Relaxed structures: amorphous B54Zr22K15Al9 oxide

A learned potential made each cell by melting and quenching, and DFT then relaxed it at 0 K.

A cell of the glass, with its volume free (Al4B22K6O60Zr9), relaxed in r2SCAN+rVV10:
101
Lattice="10.9974 0 0 0 10.9974 0 0 0 10.9974" pbc="T T T"
B 10.827 3.84 0.345
B 4.503 8.138 0.362
O 5.701 8.797 0.354
O 5.814 0.509 0.459
O 1.033 3.169 0.551
O 8.046 9.548 0.613
O 5.272 4.776 0.779
B 9.087 10.498 0.954
O 10.63 4.985 1.083
O 10.43 9.888 1.067
O 7.373 6.73 1.168
O 4.272 7.236 1.379
K 2.487 5.191 1.532
Al 5.745 6.205 1.61
Zr 9.416 6.494 1.568
Zr 6.457 10.272 1.868
B 0.128 9.143 1.991
O 8.551 0.02 2.214
O 10.576 7.942 2.434
O 1.153 9.684 2.668
O 5.339 9.103 3.092
O 6.038 0.747 3.257
O 8.867 5.598 3.294
O 5.357 5.995 3.342
K 3.159 0.987 3.506
O 2.09 7.133 3.599
Zr 3.922 7.841 3.81
Al 9.119 0.267 3.852
O 2.676 3.624 3.867
O 9.807 1.862 4.025
K 0.439 4.963 4.23
B 5.703 4.994 4.252
B 8.03 5.708 4.331
Zr 0.794 8.617 4.401
B 6.405 0.516 4.537
O 7.017 4.78 4.569
O 10.154 10.076 4.616
B 3.37 4.256 4.767
O 7.686 0.213 4.915
O 4.794 4.199 4.861
O 2.803 9.271 4.887
O 10.416 7.256 5.129
O 8.061 6.767 5.212
B 10.129 2.199 5.271
O 5.389 0.571 5.521
O 4.224 6.974 5.644
B 9.176 7.552 5.553
O 9.922 3.508 5.705
O 2.798 5.047 5.808
O 10.69 1.288 6.168
B 3.223 6.269 6.243
O 8.852 8.594 6.394
O 0.714 9.282 6.463
B 5.411 10.919 6.741
K 6.285 2.992 6.808
Zr 9.934 10.2 6.804
B 9.39 3.862 6.921
K 6.312 7.821 6.912
Zr 2.617 9.754 6.915
O 2.339 0.678 7.007
O 4.66 9.837 7
O 9.328 5.213 7.199
O 2.546 6.878 7.313
Al 0.927 1.632 7.412
O 1.155 3.343 7.612
O 8.843 2.962 7.749
O 6.197 0.442 7.762
B 8.348 5.817 7.925
O 7.072 5.277 7.975
O 8.488 0.201 8.056
B 1.768 6.187 8.268
B 7.253 10.66 8.294
O 8.615 6.979 8.573
O 10.965 0.919 8.708
B 1.893 3.743 8.664
O 0.617 6.677 8.708
O 2.304 5.035 8.839
O 10.309 9.282 8.789
O 7.065 9.47 8.889
O 2.184 9.636 8.973
B 6.191 5.483 9.054
Al 10.235 7.573 9.147
Zr 9.057 1.866 9.441
O 5.503 4.345 9.407
K 3.974 0.505 9.529
O 2.295 2.754 9.584
O 6.07 6.678 9.639
B 2.377 8.831 10.092
O 7.208 2 10.186
Zr 0.305 10.471 10.212
Zr 7.464 8.062 10.317
O 3.642 8.376 10.323
O 9.953 3.377 10.423
B 1.631 2.242 10.697
B 5.267 3.961 10.72
O 9.5 7.457 10.762
O 9.431 0.409 10.85
O 1.636 0.915 10.941
B 6.086 1.713 10.894
O 5.035 2.616 10.936
O 1.313 8.731 10.907

A cell of the glass, with its volume free (Al4B22K6O60Zr9), relaxed in r2SCAN+rVV10:
101
Lattice="11.0748 0 0 0 11.0748 0 0 0 11.0748" pbc="T T T"
O 10.981 4.441 0.001
B 1.603 0.272 0.066
B 1.074 5.161 0.16
O 3.084 8.69 0.246
Zr 9.88 9.783 0.335
B 8.067 3.035 0.388
Zr 10.628 2.549 0.611
O 6.879 0.597 0.73
O 2.799 11.035 0.681
O 8.413 8.514 0.943
O 1.979 4.61 1.07
B 3.186 9.723 1.104
B 6.136 6.688 1.166
O 10.991 8.608 1.513
O 8.616 2.876 1.635
O 9.8 0.342 1.657
B 8.397 7.437 1.765
O 7.346 6.566 1.861
O 5.018 6.712 1.914
B 2.348 5.24 2.223
O 3.728 9.595 2.337
K 4.017 1.754 2.356
O 2.257 6.572 2.41
Zr 7.726 0.91 2.52
O 0.181 2.53 2.486
O 9.455 7.16 2.629
B 10.556 8.006 2.639
O 2.801 4.384 3.239
Zr 3.761 7.677 3.163
K 9.83 4.691 3.433
O 6.631 2.206 3.502
O 0.986 10.414 3.492
O 6.739 10.521 3.519
Zr 10.894 0.95 3.574
K 5.932 4.802 3.921
O 0.074 8.234 3.852
B 1.116 9.15 3.95
O 8.997 1.138 4.21
B 5.651 10.082 4.194
O 5.437 8.74 4.416
B 2.216 4.468 4.482
O 2.249 8.696 4.597
O 1.121 5.277 4.677
O 4.74 10.996 4.7
O 2.948 1.403 4.761
O 4.184 6.579 4.794
O 0.679 2.316 5.119
B 3.576 0.306 5.277
Zr 7.4 2.117 5.382
O 8.373 3.772 5.43
O 2.648 3.671 5.503
B 2.196 2.318 5.6
Al 5.223 7.605 5.763
O 11.015 0.364 5.948
O 5.534 2.813 5.92
B 0.708 5.689 5.953
B 11 1.758 6.174
O 6.603 6.814 6.446
O 2.973 10.758 6.404
O 10.611 5.271 6.47
O 1.532 6.539 6.639
B 10.563 10.269 6.561
Zr 2.309 8.367 6.686
O 9.256 10.027 6.682
Al 9.469 4.008 6.791
O 2.149 1.87 6.98
O 10.241 2.427 7.016
O 4.199 8.208 7.045
O 0.451 9.428 7.063
B 5.27 2.43 7.201
B 2.295 0.555 7.319
O 5.114 1.073 7.517
O 7.452 1.589 7.455
K 3.692 5.085 7.494
B 6.832 6.787 7.787
O 6.662 10.353 7.894
B 6.418 0.667 8.034
O 5.394 3.326 8.244
O 8.503 4.362 8.189
O 7.853 7.522 8.35
Zr 8.336 9.429 8.348
O 1.832 0.036 8.464
O 5.954 6.103 8.616
O 1.983 8.373 8.838
Al 0.809 9.71 8.954
Zr 7.224 3.182 9.059
K 10.17 6.298 9.092
K 4.316 10.112 9.159
O 10.18 9.175 9.367
O 6.463 1.046 9.538
O 4.015 6.542 9.837
B 5.355 6.476 9.821
Al 2.586 7.441 10.242
O 8.193 10.568 10.158
O 8.871 2.446 10.438
B 7.188 0.376 10.509
O 1.306 6.298 10.557
O 0.777 10.341 10.676
O 6.202 6.728 10.875
O 6.955 3.677 11.042
O 1.144 1.543 11.067

A cell of the glass, with its volume free (Al4B22K6O60Zr9), relaxed in r2SCAN+rVV10:
101
Lattice="11.1275 0 0 0 11.1275 0 0 0 11.1275" pbc="T T T"
O 7.696 4.613 0.207
O 8.33 9.685 0.444
B 4.606 0.275 0.513
K 6.511 2.286 0.511
O 1.402 7.755 0.469
O 10.881 10.487 0.544
Al 9.312 0.085 0.567
O 9.779 7.728 0.628
O 5.863 10.839 0.827
O 3.937 5.936 0.857
B 2.151 8.696 1.021
O 3.515 8.766 1.11
K 2.69 2.919 1.172
O 3.618 0.356 1.443
B 7.449 4.934 1.495
B 0.68 10.775 1.495
O 1.614 9.753 1.819
O 6.172 8.163 1.909
O 8.553 0.487 2.126
O 6.257 4.509 2.078
O 0.73 0.806 2.163
O 8.307 5.632 2.291
Zr 4.52 7.222 2.277
Zr 6.942 9.95 2.304
Zr 9.817 6.817 2.542
Al 3.343 10.162 2.646
O 0.225 5.628 2.77
B 8.658 1.512 3.039
O 8.542 8.688 3.124
O 7.525 2.285 3.242
O 1.032 3.415 3.196
O 5.072 10.408 3.284
B 0.134 4.405 3.41
B 5.914 4.803 3.406
O 3.471 8.413 3.593
O 9.797 1.825 3.7
O 5.115 5.839 3.685
O 2.405 10.939 4.021
Zr 0.995 1.582 4.059
O 10.17 4.198 4.242
B 7.458 3.124 4.35
O 6.441 4.041 4.437
B 8.644 8.135 4.401
O 9.75 7.291 4.495
B 5.644 10.296 4.523
O 6.966 10.675 4.542
B 9.78 2.915 4.792
B 1.753 10.398 5.116
O 2.451 2.247 5.257
O 8.413 3.064 5.316
Al 3.677 8.588 5.34
O 7.794 8.247 5.436
O 0.547 11.043 5.398
O 5.166 9.541 5.556
O 10.748 2.371 5.728
O 2.194 9.359 5.842
O 4.057 7.147 6.201
O 4.193 0.918 6.277
B 3.158 1.788 6.31
K 6.402 6.008 6.33
K 10.918 8.5 6.493
Zr 7.254 9.858 6.63
B 3.308 6.141 6.677
O 1.905 6.317 6.696
O 9.019 10.751 6.795
Zr 10.568 0.785 7.097
O 3.884 5.021 7.189
K 9.55 4.496 7.363
O 2.769 2.152 7.65
B 1.247 6.137 7.871
O 6.009 10.621 7.99
O 11.11 6.509 8.129
O 7.548 8.389 8.081
O 0.684 10.837 8.177
Zr 4.399 0.549 8.32
O 5.23 2.63 8.336
O 9.681 2.011 8.44
O 6.951 4.299 8.546
B 6.522 2.999 8.599
B 1.647 9.949 8.63
O 2.977 10.268 8.638
Zr 3.436 3.775 8.691
O 1.968 5.52 8.925
O 7.368 2.011 9.03
B 8.354 7.812 8.951
O 1.195 8.712 9.052
O 8.363 6.514 9.318
B 8.699 1.788 9.354
O 9.353 8.614 9.67
Al 7.143 5.407 9.888
O 1.75 3.505 9.981
B 1.226 4.735 9.953
K 5.249 8.845 10.02
Zr 0.123 7.385 10.103
O 4.487 0.838 10.391
O 4.447 4.239 10.399
O 5.687 6.264 10.37
O 8.924 1.312 10.603
O 0.256 5.388 10.594
B 4.677 5.49 10.926
B 9.104 8.695 11.077

A cell of the glass, with its volume free (Al3B22K7O59Zr9), relaxed in r2SCAN+rVV10:
100
Lattice="10.7475 0 0 0 10.7475 0 0 0 10.7475" pbc="T T T"
K 4.417 8.779 0.006
B 6.164 0.947 0.2
O 9.684 7.595 0.518
O 8.075 5.921 0.731
B 8.523 7.145 1.122
O 1.628 0.972 1.197
K 6.197 4.089 1.227
O 1.975 8.847 1.457
O 6.057 1.289 1.584
O 3.191 6.793 1.867
B 2.117 7.666 2.056
O 7.923 7.859 2.077
K 9.589 4.447 2.361
O 5.674 8.434 2.382
K 8.031 10.417 2.396
K 2.054 3.375 2.452
B 6.66 7.49 2.61
Zr 1.729 10.518 2.765
O 3.796 10.705 2.929
Al 5.085 1.189 2.998
O 4.046 4.925 2.992
B 3.822 6.3 3.027
O 1.256 7.271 3.106
O 6.479 6.296 3.176
O 8.851 1.983 3.463
O 4.569 2.754 3.573
O 7.339 3.805 3.638
O 10.517 10.227 3.712
B 4.671 4.055 3.887
O 1.498 1.361 4.049
Zr 4.663 9.087 3.985
B 7.885 2.686 4.109
O 4.034 7.091 4.094
O 5.926 0.261 4.242
B 1.693 7.834 4.284
O 2.364 9.053 4.271
O 8.874 5.918 4.446
Al 7.111 5.399 4.597
O 6.884 8.718 4.687
Zr 10.44 1.625 4.775
O 10.642 3.658 4.841
B 9.81 9.744 4.798
O 5.293 4.586 5.02
O 9.966 8.487 5.286
O 1.495 7.109 5.425
O 8.989 10.685 5.393
O 7.569 2.212 5.478
B 7.099 7.99 5.813
Zr 9.818 5.177 5.902
O 6.755 6.685 6.03
Zr 6.901 10.574 5.952
O 4.805 9.324 6.066
O 7.838 4.461 6.156
B 2.572 6.916 6.287
B 7.524 3.187 6.487
Al 4.432 4.831 6.535
O 2.946 5.651 6.455
K 2.403 10.695 6.477
B 10.389 8.143 6.565
O 0.153 1.595 6.764
O 10.213 6.885 7.035
O 3.092 7.998 6.959
O 7.482 8.694 6.951
O 4.035 3.201 7.056
B 4.38 8.525 7.11
O 0.288 9.187 7.236
B 0.338 2.827 7.311
O 5.862 0.636 7.378
O 1.634 3.329 7.503
B 2.876 2.749 7.621
O 10.009 3.637 7.627
O 7.234 2.857 7.767
O 5.344 5.441 7.889
O 5.107 8.301 8.215
Zr 6.723 7.009 8.271
O 3.105 1.684 8.447
B 0.512 9.449 8.575
Zr 5.34 1.99 8.71
O 1.329 10.428 8.998
O 8.605 0.312 9.084
O 8.331 6.024 9.079
Zr 8.756 2.372 9.179
K 0.729 5.682 9.172
B 4.861 5.447 9.292
O 10.713 8.57 9.488
O 3.382 5.55 9.55
O 8.283 8.774 9.747
O 10.641 2.091 9.816
O 4.763 3.893 9.769
B 7.91 10.163 9.817
Zr 1.671 1.43 10.041
B 3.401 4.239 10.006
O 5.734 6.299 9.967
B 9.556 8.331 10.117
O 6.903 2.034 10.16
B 8.389 5.321 10.238
O 4.865 0.843 10.257
O 8.774 4.036 10.369
O 2.432 3.451 10.482
O 6.927 10.416 10.722

A cell of the glass, with its volume free (Al4B22K6O60Zr9), relaxed in r2SCAN+rVV10:
101
Lattice="11.1049 0 0 0 11.1049 0 0 0 11.1049" pbc="T T T"
O 5.296 1.344 0.125
Zr 3.249 0.787 0.209
O 0.371 3.889 0.226
K 10.325 6.068 0.229
O 8.361 0.72 0.303
O 3.187 6.249 0.312
O 7.487 6.75 0.406
O 2.943 9.999 0.584
B 8.861 1.22 1.467
B 2.69 6.241 1.578
B 6.846 6.568 1.591
O 5.814 5.75 1.896
K 6.32 10.724 1.934
O 10.032 0.676 2.004
O 2.206 7.467 2.003
O 3.396 1.433 2.144
O 8.229 2.228 2.158
B 10.148 10.407 2.212
O 2.652 5.064 2.299
O 8.986 9.658 2.282
K 0.761 2.754 2.527
O 0.279 9.896 2.453
O 7.27 7.313 2.714
O 10.224 7.183 2.835
B 4.041 2.306 2.955
O 5.397 2.321 3.103
Al 8.774 8.144 3.066
B 3.328 4.631 3.417
Zr 1.124 8.453 3.514
O 3.278 3.269 3.646
O 10.141 4.949 3.687
B 10.776 6.194 3.66
Zr 7.221 2.532 3.873
Zr 5.97 6.01 4.013
O 7.497 0.426 4.231
O 4.049 5.48 4.189
O 7.093 4.504 4.327
O 0.798 6.528 4.305
O 2.604 9.161 4.548
O 8.514 8.257 4.823
O 9.232 3.121 4.943
B 9.764 4.467 4.923
O 10.741 9.228 5.085
O 0.338 2.493 5.204
B 6.935 0.49 5.447
B 10.121 2.154 5.426
O 6.007 7.493 5.383
B 9.497 8.945 5.494
O 1.296 0.396 5.693
O 6.452 1.748 5.847
B 1.333 1.753 5.834
Al 2.508 10.212 5.918
O 9.937 5.187 6.026
O 9.738 1.054 6.066
O 6.621 10.579 6.337
K 3.354 7.019 6.354
O 2.258 2.424 6.548
O 3.92 10.921 6.531
Zr 7.038 8.59 6.601
O 9.056 9.413 6.721
O 5.376 5.002 7.021
O 1.441 9.301 7.011
Zr 10.754 10.667 7.02
B 2.012 3.67 7.114
O 3.106 4.515 7.161
B 4.393 4.072 7.312
Zr 5.191 0.955 7.426
Al 10.98 5.514 7.4
O 0.838 6.987 7.415
O 0.829 4.082 7.565
B 0.806 8.287 7.693
O 4.706 2.873 7.83
O 7.633 4.899 7.773
B 6.299 5.226 8.025
O 7.933 7.224 8.015
B 8.492 5.929 8.097
O 5.542 8.517 8.081
O 0.699 0.727 8.311
O 9.717 5.726 8.616
O 10.971 8.914 8.569
O 9.569 0.382 8.807
O 3.196 8.377 8.855
B 4.52 8.497 9.012
O 6.491 0.936 9.087
B 10.764 1.094 9.094
O 5.97 5.759 9.217
O 4.228 0.426 9.381
K 8.247 2.888 9.599
Zr 6.826 7.665 9.839
B 5.44 0.887 9.95
O 7.675 9.389 9.918
O 10.72 2.085 10.006
B 11.043 8.922 9.985
Al 8.843 10.629 10.215
O 4.965 8.377 10.363
O 0.841 8.046 10.514
B 0.653 2.78 10.707
O 10.274 9.727 10.71
O 1.873 2.08 10.796
Zr 2.772 8.196 10.921
K 4.656 4.186 11.047
